Relaxed structures: Fe3Al4

In Fe3Al4, a fraction x of the Al atoms was replaced by In. Every composition used one cell of 21 atoms with 12 of these sites, and the atoms and the lattice relaxed.

Fe3Al4 (C2/m), spin-polarized, relaxed in PBEsol:
{"group": "C2/m", "cell": {"a": 9.994, "b": 7.424, "c": 7.673, "beta": 106.3}, "sites": [["Al", "4i", 0.0443, 0, 0.3497], ["Al", "4i", 0.2342, 0.5, 0.9128], ["Al", "8j", 0.1109, 0.2988, 0.1502], ["Al", "8j", 0.1475, 0.3183, 0.5481], ["Fe", "2a", 0, 0, 0], ["Fe", "4i", 0.0094, 0.5, 0.6948], ["Fe", "4i", 0.2207, 0, 0.6414], ["Fe", "8j", 0.1324, 0.1992, 0.8459]]}

Fe3Al4 (C2/m), spin-polarized, relaxed in r2SCAN:
{"group": "C2/m", "cell": {"a": 10.159, "b": 7.523, "c": 7.682, "beta": 106.41}, "sites": [["Al", "4i", 0.047, 0, 0.35], ["Al", "4i", 0.2379, 0.5, 0.9171], ["Al", "8j", 0.1115, 0.2991, 0.1507], ["Al", "8j", 0.1466, 0.3198, 0.5425], ["Fe", "2a", 0, 0, 0], ["Fe", "4i", 0.014, 0.5, 0.6996], ["Fe", "4i", 0.2181, 0, 0.6467], ["Fe", "8j", 0.1309, 0.2024, 0.8433]]}

Fe9Al8In4 (P1), spin-polarized, relaxed in r2SCAN:
21
Lattice="5.2726 -3.9668 0.1123 5.1585 3.8157 -0.0655 -2.2291 -0.1456 7.6593" pbc="T T T"
Fe -0.002 -0.006 0.049
Al 2.53 -0.103 0.795
Fe 3.345 2.314 1.02
In 5.929 1.357 1.074
Fe 3.567 -2.433 1.339
Al 6.091 -1.822 1.348
Fe 4.387 -0.267 2.361
Al -0.289 -0.116 2.632
Fe 7.391 -0.169 2.674
Al 2.697 1.271 3.337
Al 2.607 -1.458 3.504
Al 5.493 1.284 4.094
In 5.534 -1.611 4.308
Fe 0.891 -0.154 4.927
In 8.486 -0.212 5.014
Fe 3.766 0.079 5.29
Al 2.113 1.472 6.418
Fe 4.699 2.111 6.405
In 2.298 -1.604 6.675
Fe 4.897 -2.674 6.767
Al 5.59 -0.227 7.028

Fe9Al7In5 (P1), spin-polarized, relaxed in r2SCAN:
21
Lattice="5.0863 -3.9718 0.0121 5.1891 4.1129 0.1658 -2.0978 0.1241 7.7296" pbc="T T T"
Fe 5.182 4.079 0.206
In 2.729 0.089 0.77
Fe 3.309 -2.498 1.103
In 5.828 -1.545 1.283
Al 5.962 1.841 1.395
Fe 3.575 2.529 1.398
Al -0.305 0.095 2.662
Fe 4.483 0.221 2.71
Fe 7.226 0.156 2.816
Al 2.774 -1.47 3.378
Al 2.623 1.598 3.53
Al 5.487 -1.376 4.359
In 5.508 1.808 4.448
Fe 1.049 0.184 5.082
Fe 3.601 0.03 5.197
In 8.391 0.18 5.2
Fe 4.694 -2.274 6.537
Al 2.212 -1.559 6.54
Al 2.333 1.802 6.643
Fe 4.816 2.716 6.87
In 5.491 0.157 7.114

Fe9Al2In10 (C2), spin-polarized, relaxed in r2SCAN:
{"group": "C2", "cell": {"a": 10.53, "b": 8.362, "c": 8.407, "beta": 102.89}, "sites": [["Al", "4c", 0.1388, 0.7082, 0.57], ["Fe", "2a", 0, 0.9976, 0], ["Fe", "4c", 0.0163, 0.5127, 0.3588], ["Fe", "4c", 0.1489, 0.1685, 0.8662], ["Fe", "4c", 0.1507, 0.8237, 0.8619], ["Fe", "4c", 0.2333, 0.9955, 0.6499], ["In", "4c", 0.042, 0.9947, 0.345], ["In", "4c", 0.0985, 0.2911, 0.1616], ["In", "4c", 0.1002, 0.7059, 0.1564], ["In", "4c", 0.1538, 0.3023, 0.5658], ["In", "4c", 0.2039, 0.4986, 0.8878]]}

Fe3In4 (C2/m), spin-polarized, relaxed in PBEsol:
{"group": "C2/m", "cell": {"a": 10.459, "b": 8.356, "c": 8.406, "beta": 103.01}, "sites": [["Fe", "2a", 0, 0, 0], ["Fe", "4i", 0.0209, 0.5, 0.3499], ["Fe", "4i", 0.2323, 0, 0.6563], ["Fe", "8j", 0.1502, 0.171, 0.868], ["In", "4i", 0.0406, 0, 0.3426], ["In", "4i", 0.1993, 0.5, 0.8962], ["In", "8j", 0.099, 0.2908, 0.1564], ["In", "8j", 0.1488, 0.3027, 0.5735]]}

Fe3In4 (C2/m), spin-polarized, relaxed in r2SCAN:
{"group": "C2/m", "cell": {"a": 10.645, "b": 8.547, "c": 8.526, "beta": 102.23}, "sites": [["Fe", "2a", 0, 0, 0], ["Fe", "4i", 0.0205, 0.5, 0.3543], ["Fe", "4i", 0.2381, 0, 0.662], ["Fe", "8j", 0.1536, 0.1699, 0.8728], ["In", "4i", 0.0357, 0, 0.34], ["In", "4i", 0.1968, 0.5, 0.8925], ["In", "8j", 0.097, 0.2885, 0.1583], ["In", "8j", 0.148, 0.2978, 0.5742]]}
